Relaxed structures from a DFT study of a Si dangling bond (backed by three Si, a centre of the Pb family) near the interface of SiO2 on Si(110)

They can include metastable forms and reference structures, such as a clean host or a free molecule. Learned potentials proposed many of the starting structures, and made any amorphous part.

A periodic cell (H5O73Si152, charge -1), relaxed in r2SCAN:
230
Lattice="10.8886 0 0 0 11.5491 0 -0.1241 0.8352 31.0585" pbc="T T T"
Si 1.545 4.101 0.542
Si 2.94 9.862 0.489
Si 1.573 0.207 0.62
Si 7.926 2.155 0.646
Si 2.855 6.082 0.699
Si 7.961 6.088 0.66
Si 1.51 8.009 0.69
Si 6.629 0.205 0.839
Si 2.89 2.164 0.771
Si 8.076 9.926 0.83
Si 6.677 4.134 0.859
Si 6.69 8.041 0.873
Si 9.515 2.19 2.437
Si 0.033 4.114 2.431
Si 0.036 0.293 2.463
Si 9.535 6.047 2.455
Si 0.014 7.963 2.53
Si 3.921 9.886 2.617
Si 9.56 9.91 2.63
Si 4.078 6.045 2.702
Si 5.318 0.221 2.754
Si 4.055 2.201 2.783
Si 5.396 4.118 2.789
Si 5.352 8.024 2.771
Si 8.178 2.194 4.442
Si 8.183 6.044 4.448
Si 1.294 0.272 4.492
Si 1.293 4.125 4.468
Si 1.301 7.974 4.521
Si 8.178 9.901 4.55
Si 6.806 0.268 4.557
Si 2.635 2.199 4.611
Si 6.835 4.121 4.6
Si 2.652 6.048 4.554
Si 6.82 7.974 4.581
Si 2.652 9.899 4.565
Si 10.856 0.274 6.442
Si 9.496 2.192 6.409
Si 10.846 4.125 6.415
Si 9.494 6.052 6.419
Si 5.422 0.273 6.469
Si 4.054 2.199 6.486
Si 5.426 4.122 6.486
Si 4.056 6.044 6.456
Si 5.423 7.972 6.482
Si 10.856 7.969 6.461
Si 4.049 9.897 6.466
Si 9.504 9.897 6.484
Si 8.133 2.197 8.346
Si 1.333 4.123 8.346
Si 1.341 0.269 8.369
Si 6.77 0.273 8.394
Si 2.697 2.198 8.401
Si 6.774 4.123 8.405
Si 2.701 6.046 8.381
Si 8.13 6.051 8.353
Si 1.342 7.97 8.383
Si 6.766 7.972 8.413
Si 2.708 9.894 8.403
Si 8.13 9.896 8.395
Si 4.051 2.198 10.325
Si 9.5 2.195 10.269
Si -0.031 4.126 10.272
Si 5.414 4.123 10.327
Si 4.055 6.049 10.311
Si 9.497 6.053 10.274
Si -0.019 7.972 10.312
Si 5.416 7.975 10.345
Si 4.051 9.895 10.342
Si 9.505 9.893 10.307
Si -0.025 11.819 10.295
Si 5.412 11.82 10.32
Si 2.676 2.197 12.234
Si 8.139 2.193 12.195
Si 1.325 4.131 12.204
Si 6.783 4.124 12.239
Si 2.694 6.052 12.228
Si 8.143 6.053 12.204
Si 8.154 9.895 12.235
Si 1.325 11.813 12.234
Si 6.783 11.81 12.231
Si 1.33 7.976 12.256
Si 6.78 7.982 12.274
Si 2.695 9.898 12.274
Si 4.064 2.181 14.13
Si 9.514 2.19 14.1
Si -0.031 4.122 14.128
Si 4.077 6.067 14.136
Si 9.494 6.058 14.126
Si 5.415 11.82 14.149
Si 5.407 4.111 14.155
Si -0.024 7.974 14.195
Si 5.413 7.993 14.211
Si 4.032 9.902 14.228
Si 9.493 9.889 14.173
Si -0.026 11.814 14.166
Si 8.204 2.198 16.032
Si 1.452 4.104 15.962
Si 2.712 6.063 16.034
Si 8.068 6.05 15.994
Si 2.766 2.162 16.074
Si 6.777 4.093 16.065
Si 8.074 9.904 16.059
Si 1.319 11.846 16.11
Si 6.777 11.852 16.063
Si 1.296 7.965 16.164
Si 6.699 7.987 16.196
Si 2.668 9.896 16.185
Si 9.493 5.936 17.816
Si 9.625 2.326 17.933
Si 0.165 4.189 17.861
Si 4.114 2.179 18.02
Si 5.449 4.109 18.023
Si 4.022 5.983 17.974
Si 10.675 7.959 18.014
Si 9.412 9.96 17.962
Si -0.054 11.819 18.044
Si 5.454 11.795 18.009
Si 5.28 7.936 18.165
Si 3.986 9.974 18.172
O 8.58 2.758 19.142
O 8.585 5.513 19.138
H 3.211 2.185 19.211
O 0.989 4.333 19.301
O 3.081 5.946 19.325
O 6.428 11.708 19.338
O 6.362 4.133 19.407
O 8.533 10.089 19.361
O 0.853 11.607 19.406
O 6.091 7.661 19.596
O 3.127 10.29 19.56
Si 7.949 4.138 19.722
Si 1.891 5.328 20.216
Si 0.27 7.921 20.301
Si 7.43 10.845 20.264
Si 1.759 10.662 20.365
O 1.019 6.559 20.796
O 1.054 9.265 20.761
H 9.834 7.948 20.948
Si 6.106 8.177 21.125
O 6.656 9.699 21.105
O 8.291 4.12 21.276
O 8.09 11.885 21.31
O 2.492 4.506 21.457
O 1.942 11.467 21.743
O 4.621 8.215 21.785
O 6.978 7.196 22.095
O 3.093 2.1 22.379
O 4.948 3.978 22.356
Si 3.353 3.689 22.526
Si 8.729 4.598 22.736
Si 7.701 0.832 22.802
O 6.608 2.014 22.791
O 9.187 6.159 22.801
Si 2.078 0.979 22.954
O 9.968 3.719 23.253
Si 8.1 7.267 23.285
O 0.705 1.692 23.434
Si 6.078 3.415 23.389
Si 4.439 8.335 23.394
O 8.413 8.862 23.44
O 9.031 1.277 23.575
O 7.365 4.377 23.604
O 7.014 11.162 23.575
O 3.201 9.284 23.76
Si 10.21 2.292 23.986
O 4.112 6.859 23.994
O 5.819 8.919 24.026
O 2.93 4.064 24.052
Si 7.227 9.707 24.2
O 2.681 11.771 24.253
O 0.78 10.072 24.609
H 0.344 9.228 24.743
O 5.331 3.271 24.827
O 7.832 6.844 24.845
Si 2.379 10.259 24.764
Si 3.884 3.801 25.349
Si 3.608 6.702 25.534
O 10.125 2.537 25.589
O 2.005 6.968 25.629
O 7.603 9.909 25.755
O 10.292 7.164 25.918
O 9.082 4.884 26.139
O 4 5.237 26.097
Si 8.813 6.479 26.093
O 3.235 2.686 26.296
O 4.381 7.853 26.347
O 2.858 10.009 26.291
H 6.728 12.251 26.293
Si 0.811 7.017 26.722
Si 9.464 3.438 26.767
Si 6.79 10.878 26.792
O 5.309 10.289 26.937
Si 4.08 9.277 27.066
O 8.123 2.798 27.417
O 8.132 7.046 27.437
O 1.362 1.311 27.58
O 0.888 5.706 27.629
Si 2.648 2.268 27.736
O 1.025 8.259 27.71
O 10.474 3.571 28.026
O 7.493 10.83 28.241
O 9.865 12.009 28.367
O 2.186 3.614 28.515
O 9.704 9.401 28.517
O 3.761 1.472 28.598
Si 0.804 4.448 28.62
O 3.871 8.889 28.617
O 7.407 4.955 28.713
O 5.908 2.872 28.845
Si 7.441 3.355 28.786
Si 7.407 6.554 28.795
O 1.133 10.598 28.848
Si 0.55 12.105 28.76
O 5.887 7.114 28.85
Si 0.384 9.166 28.872
Si 8.945 10.78 28.906
Si 4.765 7.995 29.64
Si 4.81 2.042 29.691
O 8.285 2.899 30.102
O 8.276 7 30.1
O 0.693 1.282 30.196
O 0.575 4.889 30.155
O 0.517 8.542 30.346
O 5.591 0.892 30.511
O 3.768 7.014 30.454
O 8.851 10.863 30.508
O 5.579 8.989 30.611
O 4.004 2.997 30.714
H 5.591 5.028 30.787

A periodic cell (H5O73Si152, net moment 1 μB), relaxed in r2SCAN:
230
Lattice="10.8886 0 0 0 11.5491 0 -0.1241 0.8352 31.0585" pbc="T T T"
Si 1.524 4.095 0.532
Si 1.526 0.311 0.594
Si 7.92 2.158 0.616
Si 7.952 6.08 0.633
Si 2.873 6.041 0.678
Si 1.452 7.895 0.668
Si 6.623 0.201 0.824
Si 2.916 2.201 0.76
Si 6.666 4.131 0.847
Si 2.716 9.861 0.752
Si 8.073 9.924 0.801
Si 6.682 8.04 0.856
Si 9.502 2.192 2.422
Si 0.025 4.112 2.427
Si 9.514 6.039 2.445
Si 0.024 0.292 2.476
Si -0.004 7.955 2.543
Si 9.548 9.907 2.612
Si 4.076 6.039 2.697
Si 4.008 9.881 2.695
Si 5.356 0.249 2.764
Si 4.057 2.203 2.785
Si 5.403 4.116 2.784
Si 5.392 7.988 2.782
Si 8.19 2.191 4.446
Si 1.299 0.277 4.495
Si 1.288 4.123 4.466
Si 8.192 6.037 4.457
Si 1.303 7.963 4.522
Si 6.823 0.267 4.577
Si 2.638 2.202 4.612
Si 6.839 4.116 4.598
Si 2.656 6.04 4.553
Si 6.836 7.967 4.603
Si 2.643 9.894 4.582
Si 8.189 9.897 4.552
Si 10.861 0.27 6.447
Si 9.504 2.192 6.414
Si 10.854 4.122 6.421
Si 9.502 6.047 6.425
Si 5.427 0.273 6.478
Si 4.059 2.199 6.489
Si 5.434 4.119 6.488
Si 4.06 6.039 6.456
Si 5.428 7.966 6.492
Si 10.861 7.965 6.466
Si 4.059 9.895 6.475
Si 9.511 9.894 6.487
Si 8.139 2.195 8.349
Si 1.347 0.269 8.373
Si 6.776 0.271 8.402
Si 2.704 2.197 8.405
Si 1.339 4.12 8.352
Si 6.78 4.12 8.408
Si 2.708 6.042 8.383
Si 8.136 6.048 8.357
Si 1.348 7.966 8.386
Si 6.773 7.969 8.421
Si 2.709 9.893 8.407
Si 8.135 9.893 8.398
Si 4.057 2.195 10.329
Si 9.505 2.193 10.272
Si -0.026 4.124 10.276
Si 5.42 4.12 10.329
Si 4.061 6.046 10.313
Si 9.503 6.05 10.278
Si -0.015 7.969 10.314
Si 4.059 9.893 10.344
Si 9.51 9.891 10.309
Si -0.021 11.817 10.298
Si 5.418 11.819 10.325
Si 5.421 7.972 10.351
Si 2.68 2.195 12.236
Si 8.143 2.191 12.199
Si 1.331 4.128 12.207
Si 6.788 4.122 12.242
Si 2.699 6.049 12.23
Si 8.147 6.051 12.207
Si 8.159 9.892 12.236
Si 1.33 11.812 12.236
Si 6.789 11.808 12.235
Si 1.336 7.973 12.258
Si 6.786 7.98 12.278
Si 2.699 9.896 12.274
Si 4.069 2.179 14.131
Si 9.52 2.189 14.102
Si -0.026 4.12 14.13
Si 4.082 6.065 14.137
Si 9.5 6.056 14.127
Si 5.412 4.11 14.157
Si -0.02 7.973 14.195
Si 5.417 7.991 14.213
Si 4.038 9.901 14.227
Si 9.499 9.888 14.174
Si -0.023 11.812 14.168
Si 5.419 11.818 14.151
Si 8.208 2.197 16.034
Si 1.457 4.103 15.963
Si 8.073 6.049 15.994
Si 2.715 6.062 16.034
Si 2.769 2.161 16.074
Si 6.782 4.092 16.066
Si 8.079 9.903 16.059
Si 1.322 11.845 16.112
Si 6.782 11.851 16.063
Si 1.3 7.965 16.163
Si 6.705 7.985 16.197
Si 2.67 9.896 16.181
Si 9.5 5.937 17.816
Si 9.63 2.327 17.937
Si 0.171 4.189 17.865
Si 4.117 2.178 18.021
Si 5.452 4.108 18.023
Si 4.026 5.983 17.975
Si 10.681 7.96 18.014
Si 9.416 9.958 17.963
Si -0.051 11.819 18.048
Si 5.456 11.795 18.008
Si 5.283 7.936 18.163
Si 3.99 9.972 18.168
O 8.584 2.761 19.142
O 8.585 5.516 19.133
H 3.21 2.184 19.209
O 0.996 4.333 19.303
O 3.084 5.949 19.324
O 6.43 11.708 19.336
O 6.365 4.133 19.407
O 8.53 10.082 19.357
O 0.858 11.607 19.407
O 6.088 7.664 19.597
O 3.128 10.283 19.554
Si 7.952 4.141 19.719
Si 1.896 5.33 20.218
Si 0.276 7.922 20.302
Si 7.431 10.843 20.261
Si 1.765 10.66 20.364
O 1.024 6.56 20.799
O 1.056 9.266 20.768
H 9.837 7.947 20.945
Si 6.103 8.181 21.124
O 6.655 9.702 21.108
O 8.294 4.129 21.273
O 8.094 11.883 21.304
O 2.5 4.511 21.461
O 1.958 11.465 21.741
O 4.62 8.219 21.791
O 6.975 7.2 22.096
O 3.109 2.102 22.375
O 4.959 3.988 22.361
Si 3.364 3.692 22.525
Si 8.739 4.605 22.731
Si 7.709 0.836 22.794
O 6.616 2.018 22.785
O 9.192 6.168 22.804
Si 2.092 0.982 22.946
O 9.982 3.728 23.244
Si 8.098 7.272 23.28
O 0.72 1.697 23.426
Si 6.092 3.419 23.385
Si 4.441 8.339 23.398
O 8.412 8.866 23.445
O 9.042 1.283 23.56
O 7.38 4.378 23.607
O 7.024 11.172 23.58
O 3.193 9.274 23.77
Si 10.222 2.296 23.967
O 4.128 6.864 24.01
O 5.814 8.934 24.036
O 2.941 4.058 24.055
Si 7.227 9.715 24.199
O 2.69 11.777 24.253
H 0.353 9.223 24.626
O 0.777 10.083 24.615
O 5.349 3.275 24.829
O 7.823 6.849 24.841
Si 2.377 10.267 24.758
Si 3.901 3.799 25.346
Si 3.608 6.696 25.54
O 10.133 2.538 25.575
O 2.002 6.951 25.621
O 7.596 9.916 25.76
O 10.286 7.169 25.913
O 9.083 4.888 26.126
O 4.004 5.232 26.105
Si 8.81 6.481 26.077
H 6.7 0.707 26.296
O 3.266 2.678 26.302
O 2.853 10.026 26.293
O 4.356 7.845 26.384
Si 9.466 3.44 26.742
Si 0.808 7.026 26.707
Si 6.775 10.881 26.789
O 5.303 10.28 26.961
Si 4.061 9.283 27.071
O 8.123 2.807 27.4
O 8.132 7.037 27.431
O 1.362 1.303 27.56
Si 2.644 2.268 27.723
O 0.877 5.738 27.652
O 1.031 8.285 27.68
O 10.471 3.575 28.008
O 7.48 10.844 28.244
O 9.863 12.013 28.347
O 2.176 3.616 28.499
O 9.7 9.408 28.496
O 3.724 1.462 28.624
Si 0.796 4.453 28.604
O 3.841 8.92 28.637
O 7.319 4.953 28.693
Si 0.543 12.111 28.736
O 5.928 2.796 28.85
Si 7.435 3.355 28.762
Si 7.4 6.551 28.78
Si 0.377 9.17 28.844
O 5.907 7.181 28.871
O 1.125 10.606 28.895
Si 8.939 10.786 28.886
Si 4.744 8.014 29.638
Si 4.794 2.029 29.693
O 8.298 2.933 30.082
O 8.292 6.96 30.085
O 0.683 1.315 30.167
O 0.564 4.871 30.15
O 0.498 8.507 30.311
O 3.756 6.991 30.421
O 8.864 10.867 30.493
O 5.493 0.857 30.56
O 4.012 3.031 30.696
O 5.474 9.019 30.672
H 5.577 5.03 30.779

A periodic cell (H5O73Si152, charge +1), relaxed in r2SCAN:
230
Lattice="10.8886 0 0 0 11.5491 0 -0.1241 0.8352 31.0585" pbc="T T T"
Si 1.507 4.097 0.513
Si 1.519 0.364 0.563
Si 7.922 2.152 0.598
Si 7.946 6.081 0.616
Si 2.936 2.232 0.748
Si 2.889 6.016 0.665
Si 1.425 7.845 0.652
Si 6.614 0.197 0.812
Si 6.668 4.13 0.84
Si 6.668 8.043 0.845
Si 8.067 9.923 0.78
Si 2.534 9.864 0.976
Si 9.506 2.19 2.402
Si 0.027 4.11 2.42
Si 9.508 6.034 2.431
Si 0.033 0.27 2.497
Si 10.876 7.958 2.57
Si 9.533 9.903 2.602
Si 4.07 6.038 2.697
Si 4.039 9.886 2.734
Si 5.368 0.27 2.764
Si 4.053 2.209 2.785
Si 5.408 4.115 2.776
Si 5.402 7.968 2.786
Si 8.203 2.183 4.438
Si 1.305 0.283 4.511
Si 1.282 4.123 4.466
Si 8.197 6.038 4.458
Si 1.304 7.954 4.537
Si 6.828 0.268 4.583
Si 2.642 2.208 4.615
Si 6.845 4.117 4.59
Si 2.659 6.032 4.558
Si 6.836 7.967 4.614
Si 2.628 9.891 4.617
Si 8.189 9.895 4.556
Si 9.504 2.193 6.415
Si 10.855 4.12 6.424
Si 9.502 6.044 6.429
Si 5.433 0.276 6.484
Si 10.86 0.269 6.459
Si 4.063 2.201 6.492
Si 5.445 4.115 6.488
Si 4.065 6.035 6.46
Si 5.434 7.96 6.504
Si 10.859 7.962 6.481
Si 4.074 9.893 6.487
Si 9.513 9.893 6.49
Si 1.35 0.27 8.38
Si 6.781 0.269 8.408
Si 2.707 2.197 8.409
Si 8.142 2.193 8.354
Si 1.341 4.118 8.355
Si 6.783 4.118 8.413
Si 2.713 6.037 8.389
Si 8.138 6.045 8.364
Si 1.354 7.963 8.393
Si 6.779 7.966 8.431
Si 2.708 9.892 8.414
Si 8.138 9.891 8.404
Si 4.061 2.193 10.332
Si 9.509 2.19 10.277
Si -0.023 4.12 10.281
Si 5.423 4.118 10.335
Si 4.065 6.043 10.319
Si 9.508 6.047 10.282
Si -0.011 7.966 10.321
Si 4.064 9.891 10.347
Si 9.515 9.888 10.313
Si -0.018 11.814 10.305
Si 5.421 11.817 10.329
Si 5.424 7.968 10.358
Si 2.683 2.192 12.24
Si 8.146 2.189 12.202
Si 1.335 4.126 12.211
Si 6.793 4.12 12.245
Si 2.702 6.047 12.234
Si 8.15 6.049 12.21
Si 8.162 9.89 12.24
Si 1.334 11.81 12.241
Si 6.794 11.805 12.238
Si 1.34 7.971 12.263
Si 6.79 7.978 12.283
Si 2.701 9.894 12.277
Si 4.073 2.178 14.133
Si 9.523 2.187 14.105
Si -0.024 4.118 14.133
Si 4.087 6.063 14.14
Si 9.505 6.054 14.128
Si 5.415 4.107 14.16
Si -0.018 7.971 14.199
Si 5.42 7.989 14.216
Si 4.042 9.899 14.228
Si 9.503 9.886 14.177
Si -0.02 11.81 14.172
Si 5.422 11.816 14.153
Si 8.211 2.195 16.036
Si 1.46 4.101 15.964
Si 8.076 6.047 15.994
Si 2.717 6.06 16.035
Si 2.772 2.159 16.075
Si 6.786 4.09 16.069
Si 8.082 9.902 16.06
Si 1.324 11.844 16.115
Si 6.785 11.85 16.064
Si 1.304 7.963 16.165
Si 6.71 7.984 16.198
Si 2.672 9.894 16.181
Si 9.504 5.937 17.816
Si 9.633 2.326 17.94
Si 0.174 4.188 17.866
Si 4.119 2.177 18.022
Si 5.452 4.107 18.026
Si 4.029 5.982 17.976
Si 10.685 7.959 18.016
Si 9.419 9.957 17.965
Si 5.457 11.794 18.009
Si -0.049 11.817 18.053
Si 5.285 7.935 18.162
Si 3.992 9.97 18.168
O 8.585 2.762 19.141
O 8.584 5.517 19.128
H 3.208 2.182 19.207
O 1 4.333 19.302
O 3.084 5.953 19.322
O 6.433 11.707 19.333
O 6.366 4.133 19.408
O 8.529 10.078 19.355
O 0.861 11.605 19.41
O 6.089 7.665 19.594
O 3.128 10.277 19.552
Si 7.953 4.143 19.718
Si 1.899 5.331 20.218
Si 0.279 7.921 20.305
Si 7.432 10.842 20.259
Si 1.768 10.657 20.366
O 1.025 6.559 20.801
O 1.057 9.266 20.774
H 9.837 7.946 20.941
Si 6.102 8.184 21.12
O 6.655 9.704 21.109
O 8.3 4.135 21.271
O 8.098 11.883 21.3
O 2.506 4.511 21.458
O 1.968 11.462 21.743
O 4.619 8.221 21.788
O 6.972 7.204 22.095
O 3.121 2.103 22.373
O 4.965 3.995 22.362
Si 3.371 3.693 22.52
Si 8.746 4.61 22.728
Si 7.714 0.841 22.787
O 6.621 2.023 22.781
O 9.194 6.175 22.807
Si 2.103 0.985 22.942
O 9.992 3.736 23.241
Si 8.096 7.276 23.275
O 0.73 1.7 23.422
Si 6.101 3.424 23.382
Si 4.441 8.343 23.394
O 8.412 8.87 23.448
O 9.049 1.29 23.55
O 7.39 4.38 23.607
O 7.032 11.18 23.583
O 3.186 9.268 23.77
Si 10.23 2.3 23.954
O 4.138 6.868 24.014
O 5.808 8.946 24.037
O 2.947 4.059 24.053
Si 7.226 9.721 24.196
O 2.697 11.781 24.254
H 0.373 9.223 24.475
O 0.775 10.08 24.625
Si 2.376 10.271 24.75
O 5.359 3.281 24.829
O 7.814 6.853 24.838
Si 3.91 3.804 25.339
Si 3.61 6.697 25.537
O 10.138 2.538 25.567
O 2.002 6.953 25.613
O 7.585 9.919 25.763
O 10.282 7.171 25.91
O 9.08 4.891 26.121
O 4.003 5.233 26.107
Si 8.806 6.483 26.064
H 6.678 0.711 26.295
O 3.279 2.68 26.303
O 2.848 10.034 26.291
O 4.346 7.843 26.4
Si 9.466 3.442 26.724
Si 0.807 7.03 26.691
Si 6.762 10.885 26.784
O 5.296 10.277 26.984
Si 4.049 9.286 27.069
O 8.123 2.811 27.389
O 8.129 7.034 27.425
O 1.364 1.298 27.548
O 0.878 5.746 27.647
Si 2.643 2.27 27.711
O 1.032 8.286 27.677
O 10.467 3.575 27.998
O 7.471 10.856 28.244
O 9.861 12.014 28.336
O 2.168 3.61 28.498
O 9.694 9.411 28.487
O 3.707 1.459 28.632
Si 0.791 4.455 28.585
O 3.821 8.928 28.643
Si 7.435 3.356 28.747
O 7.29 4.953 28.696
Si 0.54 12.109 28.715
Si 7.397 6.552 28.769
Si 0.369 9.172 28.827
O 5.939 2.769 28.852
O 5.915 7.206 28.884
O 1.122 10.607 28.916
Si 8.932 10.79 28.871
Si 4.732 8.021 29.63
Si 4.788 2.026 29.685
O 8.303 2.941 30.071
O 0.555 4.87 30.138
O 8.295 6.955 30.076
O 0.677 1.322 30.151
O 0.481 8.504 30.302
O 3.751 6.978 30.404
O 8.868 10.869 30.484
O 5.447 0.846 30.579
O 4.019 3.05 30.682
O 5.418 9.028 30.697
H 5.581 5.022 30.771

A periodic cell (H5O73Si152, charge +1), relaxed in HSE06:
230
Lattice="10.8886 0 0 0 11.5491 0 -0.1241 0.8352 31.0585" pbc="T T T"
Si 1.508 4.091 0.529
Si 1.52 0.369 0.602
Si 7.923 2.158 0.626
Si 7.944 6.083 0.632
Si 2.893 6.012 0.679
Si 1.424 7.833 0.675
Si 6.61 0.206 0.836
Si 2.942 2.234 0.775
Si 8.055 9.926 0.796
Si 6.669 4.132 0.865
Si 6.663 8.041 0.86
Si 2.512 9.861 1.044
Si 9.506 2.192 2.427
Si 0.025 4.111 2.433
Si 9.507 6.034 2.445
Si 0.026 0.273 2.522
Si 10.873 7.96 2.587
Si 9.529 9.903 2.612
Si 4.069 6.034 2.713
Si 5.369 0.275 2.788
Si 4.057 2.213 2.809
Si 5.411 4.119 2.8
Si 5.403 7.963 2.801
Si 4.053 9.884 2.772
Si 1.303 0.284 4.528
Si 8.203 2.186 4.456
Si 1.28 4.124 4.477
Si 8.199 6.039 4.469
Si 6.832 0.269 4.6
Si 2.638 2.211 4.63
Si 6.849 4.118 4.609
Si 2.656 6.033 4.569
Si 1.302 7.954 4.551
Si 6.839 7.965 4.625
Si 2.623 9.892 4.634
Si 8.189 9.895 4.566
Si 9.505 2.194 6.426
Si 10.854 4.122 6.432
Si 9.503 6.045 6.436
Si 5.432 0.278 6.492
Si 10.858 0.271 6.47
Si 4.064 2.203 6.5
Si 5.443 4.117 6.497
Si 4.065 6.036 6.466
Si 5.433 7.961 6.51
Si 10.858 7.963 6.488
Si 4.075 9.894 6.497
Si 9.513 9.893 6.497
Si 1.352 0.271 8.384
Si 6.781 0.271 8.412
Si 2.707 2.198 8.411
Si 8.14 2.195 8.357
Si 1.343 4.12 8.357
Si 6.783 4.119 8.417
Si 2.712 6.039 8.39
Si 8.137 6.046 8.364
Si 1.356 7.965 8.395
Si 6.779 7.967 8.433
Si 2.709 9.893 8.417
Si 8.136 9.892 8.405
Si 4.062 2.195 10.33
Si 9.511 2.192 10.274
Si -0.024 4.123 10.277
Si 5.421 4.12 10.332
Si 4.066 6.045 10.316
Si 9.509 6.049 10.277
Si -0.012 7.968 10.317
Si 4.066 9.892 10.346
Si 9.516 9.889 10.309
Si -0.019 11.816 10.302
Si 5.42 11.818 10.328
Si 5.424 7.97 10.357
Si 2.681 2.194 12.23
Si 8.145 2.191 12.194
Si 1.336 4.128 12.202
Si 6.794 4.122 12.236
Si 2.701 6.049 12.227
Si 8.15 6.051 12.2
Si 8.163 9.891 12.232
Si 1.335 11.81 12.233
Si 6.796 11.806 12.231
Si 1.342 7.973 12.254
Si 6.793 7.979 12.277
Si 2.702 9.895 12.27
Si 4.075 2.179 14.116
Si 9.527 2.188 14.09
Si -0.023 4.12 14.12
Si 5.413 4.11 14.143
Si 4.088 6.066 14.128
Si 9.507 6.057 14.113
Si 5.422 11.818 14.14
Si -0.016 7.973 14.185
Si 5.422 7.991 14.207
Si 4.044 9.899 14.217
Si 9.504 9.886 14.165
Si -0.02 11.811 14.157
Si 1.468 4.102 15.944
Si 8.214 2.196 16.016
Si 6.793 4.091 16.039
Si 2.718 6.064 16.02
Si 8.075 6.051 15.971
Si 8.079 9.903 16.043
Si 6.788 11.851 16.047
Si 2.776 2.16 16.053
Si 1.303 7.964 16.149
Si 1.329 11.846 16.092
Si 6.708 7.985 16.188
Si 2.67 9.895 16.163
Si 0.179 4.193 17.842
Si 9.506 5.936 17.787
Si 9.642 2.331 17.912
Si 9.419 9.965 17.946
Si 4.129 2.178 17.992
Si 5.465 4.103 17.992
Si 4.037 5.974 17.956
Si 10.676 7.962 17.991
Si -0.045 11.823 18.025
Si 5.458 11.791 17.988
Si 3.987 9.975 18.149
Si 5.277 7.936 18.153
O 8.604 2.762 19.119
O 8.589 5.51 19.095
H 3.222 2.191 19.176
O 0.999 4.338 19.278
O 3.106 5.915 19.306
O 8.538 10.1 19.337
O 6.425 11.696 19.314
O 6.38 4.122 19.368
O 0.861 11.615 19.382
O 3.125 10.295 19.528
O 6.07 7.671 19.589
Si 7.963 4.138 19.688
Si 1.905 5.324 20.196
Si 7.432 10.845 20.241
Si 0.286 7.922 20.275
Si 1.763 10.667 20.339
O 1.058 9.271 20.731
O 1.048 6.569 20.761
H 9.854 7.937 20.929
Si 6.104 8.186 21.114
O 6.668 9.699 21.087
O 8.301 4.137 21.242
O 8.08 11.888 21.289
O 2.485 4.51 21.451
O 1.938 11.46 21.726
O 4.628 8.231 21.793
O 6.973 7.21 22.09
O 4.936 3.967 22.345
O 3.073 2.099 22.356
Si 3.343 3.682 22.509
Si 8.723 4.603 22.705
Si 7.695 0.83 22.779
O 6.604 2.01 22.781
O 9.179 6.163 22.796
Si 2.065 0.977 22.928
O 9.953 3.719 23.235
Si 8.092 7.268 23.275
O 0.694 1.686 23.417
Si 6.077 3.413 23.363
Si 4.448 8.347 23.396
O 8.413 8.859 23.448
O 9.023 1.274 23.555
O 7.357 4.382 23.566
O 7.016 11.162 23.562
O 3.206 9.287 23.768
Si 10.198 2.29 23.953
O 2.934 4.046 24.045
O 4.117 6.88 24.013
O 5.82 8.926 24.044
Si 7.229 9.713 24.19
O 2.671 11.783 24.239
H 0.413 9.191 24.454
O 0.792 10.047 24.648
O 5.347 3.28 24.815
O 7.827 6.845 24.839
Si 2.387 10.274 24.751
Si 3.9 3.8 25.326
Si 3.598 6.698 25.536
O 10.111 2.535 25.564
O 1.993 6.949 25.631
O 7.597 9.932 25.749
O 10.279 7.154 25.939
O 9.063 4.883 26.132
O 3.995 5.231 26.087
Si 8.8 6.475 26.076
H 6.659 0.709 26.285
O 3.277 2.684 26.303
O 2.881 10.048 26.286
O 4.337 7.835 26.403
Si 9.464 3.441 26.732
Si 0.805 7.033 26.714
Si 6.774 10.887 26.776
O 5.325 10.252 26.997
Si 4.065 9.281 27.071
O 8.136 2.812 27.426
O 8.117 7.022 27.434
O 1.385 1.297 27.58
Si 2.657 2.279 27.718
O 0.89 5.766 27.687
O 1.027 8.297 27.687
O 10.486 3.587 27.985
O 7.5 10.876 28.223
O 9.887 12.017 28.372
O 2.179 3.619 28.496
O 9.705 9.422 28.518
O 3.731 1.481 28.636
Si 0.802 4.458 28.594
O 3.835 8.923 28.644
O 7.295 4.953 28.725
Si 0.564 12.106 28.745
Si 7.45 3.361 28.782
Si 7.396 6.55 28.786
Si 0.379 9.178 28.846
O 5.959 2.773 28.895
O 5.915 7.198 28.904
O 1.14 10.605 28.941
Si 8.942 10.8 28.885
Si 4.734 8.019 29.641
Si 4.794 2.037 29.708
O 8.316 2.955 30.107
O 8.29 6.955 30.094
O 0.703 1.308 30.183
O 0.567 4.849 30.152
O 0.496 8.511 30.319
O 3.747 6.987 30.419
O 8.836 10.877 30.492
O 5.438 0.858 30.61
O 4.011 3.051 30.701
O 5.417 9.021 30.712
H 5.578 5.02 30.8
